Relaxed structures: Ba2ScSbO6

In Ba2ScSbO6, one O atom in 24 was replaced by P or S. All runs used one cell of 40 atoms, in which the atoms and the lattice relaxed.

Ba2ScSbO6 (Fm-3m), relaxed in r2SCAN+D3(BJ)-ATM:
{"group": "Fm-3m", "cell": {"a": 8.202}, "sites": [["Ba", "8c", 0.25, 0.25, 0.25], ["O", "24e", 0, 0, 0.2569], ["Sb", "4b", 0, 0, 0.5], ["Sc", "4a", 0, 0, 0]]}

P substituting for O in Ba2ScSbO6 (Fm-3m), 1 in 24, spin-polarized, relaxed in r2SCAN:
{"group": "P4mm", "cell": {"a": 8.234, "c": 8.525}, "sites": [["Ba", "4d", 0.2392, 0.2392, 0.7526], ["Ba", "4d", 0.2471, 0.2471, 0.2507], ["O", "1a", 0, 0, 0.26], ["O", "1a", 0, 0, 0.7403], ["O", "1b", 0.5, 0.5, 0.2558], ["O", "2c", 0, 0.5, 0.2404], ["O", "2c", 0, 0.5, 0.7631], ["O", "4e", 0, 0.2419, 0.5014], ["O", "4e", 0, 0.2549, 0.9999], ["O", "4f", 0.2414, 0.5, 0.0114], ["O", "4f", 0.2523, 0.5, 0.4793], ["P", "1b", 0.5, 0.5, 0.749], ["Sb", "1a", 0, 0, 0.499], ["Sb", "1b", 0.5, 0.5, 0.4798], ["Sb", "2c", 0, 0.5, 0.0026], ["Sc", "1a", 0, 0, 0.007], ["Sc", "1b", 0.5, 0.5, 0.0286], ["Sc", "2c", 0, 0.5, 0.4936]]}

P substituting for O in Ba2ScSbO6 (Fm-3m), 1 in 24, spin-polarized, relaxed in PBEsol:
{"group": "P4mm", "cell": {"a": 8.198, "c": 8.479}, "sites": [["Ba", "4d", 0.2394, 0.2394, 0.753], ["Ba", "4d", 0.2472, 0.2472, 0.2514], ["O", "1a", 0, 0, 0.2587], ["O", "1a", 0, 0, 0.7426], ["O", "1b", 0.5, 0.5, 0.255], ["O", "2c", 0, 0.5, 0.2414], ["O", "2c", 0, 0.5, 0.7608], ["O", "4e", 0, 0.2431, 0.5021], ["O", "4e", 0, 0.2538, 0.999], ["O", "4f", 0.243, 0.5, 0.0107], ["O", "4f", 0.2509, 0.5, 0.4786], ["P", "1b", 0.5, 0.5, 0.7502], ["Sb", "1a", 0, 0, 0.4995], ["Sb", "1b", 0.5, 0.5, 0.4805], ["Sb", "2c", 0, 0.5, 0.0023], ["Sc", "1a", 0, 0, 0.0063], ["Sc", "1b", 0.5, 0.5, 0.0287], ["Sc", "2c", 0, 0.5, 0.4952]]}

P substituting for O in Ba2ScSbO6 (Fm-3m), 1 in 24, spin-polarized, relaxed in r2SCAN+D3(BJ)-ATM:
{"group": "P4mm", "cell": {"a": 8.215, "c": 8.499}, "sites": [["Ba", "4d", 0.2395, 0.2395, 0.7525], ["Ba", "4d", 0.2471, 0.2471, 0.2507], ["O", "1a", 0, 0, 0.2599], ["O", "1a", 0, 0, 0.7408], ["O", "1b", 0.5, 0.5, 0.2559], ["O", "2c", 0, 0.5, 0.2405], ["O", "2c", 0, 0.5, 0.7625], ["O", "4e", 0, 0.242, 0.5015], ["O", "4e", 0, 0.2549, 0.9997], ["O", "4f", 0.2415, 0.5, 0.0111], ["O", "4f", 0.2523, 0.5, 0.4796], ["P", "1b", 0.5, 0.5, 0.7494], ["Sb", "1a", 0, 0, 0.4991], ["Sb", "1b", 0.5, 0.5, 0.4801], ["Sb", "2c", 0, 0.5, 0.0025], ["Sc", "1a", 0, 0, 0.0062], ["Sc", "1b", 0.5, 0.5, 0.0286], ["Sc", "2c", 0, 0.5, 0.4943]]}

S substituting for O in Ba2ScSbO6 (Fm-3m), 1 in 24, relaxed in r2SCAN:
{"group": "P4mm", "cell": {"a": 8.221, "c": 8.497}, "sites": [["Ba", "4d", 0.2416, 0.2416, 0.7522], ["Ba", "4d", 0.2469, 0.2469, 0.2499], ["O", "1a", 0, 0, 0.2603], ["O", "1a", 0, 0, 0.7407], ["O", "1b", 0.5, 0.5, 0.2541], ["O", "2c", 0, 0.5, 0.2415], ["O", "2c", 0, 0.5, 0.7621], ["O", "4e", 0, 0.2425, 0.5014], ["O", "4e", 0, 0.2551, 0], ["O", "4f", 0.2414, 0.5, 0.0106], ["O", "4f", 0.2549, 0.5, 0.4822], ["S", "1b", 0.5, 0.5, 0.7484], ["Sb", "1a", 0, 0, 0.4999], ["Sb", "1b", 0.5, 0.5, 0.4796], ["Sb", "2c", 0, 0.5, 0.0026], ["Sc", "1a", 0, 0, 0.0041], ["Sc", "1b", 0.5, 0.5, 0.0259], ["Sc", "2c", 0, 0.5, 0.4943]]}

S substituting for O in Ba2ScSbO6 (Fm-3m), 1 in 24, relaxed in PBEsol:
{"group": "P4mm", "cell": {"a": 8.184, "c": 8.454}, "sites": [["Ba", "4d", 0.2416, 0.2416, 0.7524], ["Ba", "4d", 0.247, 0.247, 0.2503], ["O", "1a", 0, 0, 0.2589], ["O", "1a", 0, 0, 0.7427], ["O", "1b", 0.5, 0.5, 0.2533], ["O", "2c", 0, 0.5, 0.2427], ["O", "2c", 0, 0.5, 0.7602], ["O", "4e", 0, 0.2437, 0.502], ["O", "4e", 0, 0.2539, 0.9995], ["O", "4f", 0.243, 0.5, 0.0103], ["O", "4f", 0.2535, 0.5, 0.4819], ["S", "1b", 0.5, 0.5, 0.7493], ["Sb", "1a", 0, 0, 0.5002], ["Sb", "1b", 0.5, 0.5, 0.48], ["Sb", "2c", 0, 0.5, 0.0023], ["Sc", "1a", 0, 0, 0.0037], ["Sc", "1b", 0.5, 0.5, 0.0259], ["Sc", "2c", 0, 0.5, 0.4952]]}

S substituting for O in Ba2ScSbO6 (Fm-3m), 1 in 24, relaxed in r2SCAN+D3(BJ)-ATM:
{"group": "P4mm", "cell": {"a": 8.202, "c": 8.472}, "sites": [["Ba", "4d", 0.2417, 0.2417, 0.7521], ["Ba", "4d", 0.2469, 0.2469, 0.25], ["O", "1a", 0, 0, 0.26], ["O", "1a", 0, 0, 0.741], ["O", "1b", 0.5, 0.5, 0.2542], ["O", "2c", 0, 0.5, 0.2417], ["O", "2c", 0, 0.5, 0.7617], ["O", "4e", 0, 0.2426, 0.5015], ["O", "4e", 0, 0.255, 0.9999], ["O", "4f", 0.2416, 0.5, 0.0104], ["O", "4f", 0.2548, 0.5, 0.4825], ["S", "1b", 0.5, 0.5, 0.7487], ["Sb", "1a", 0, 0, 0.4999], ["Sb", "1b", 0.5, 0.5, 0.4798], ["Sb", "2c", 0, 0.5, 0.0025], ["Sc", "1a", 0, 0, 0.0038], ["Sc", "1b", 0.5, 0.5, 0.0259], ["Sc", "2c", 0, 0.5, 0.4948]]}
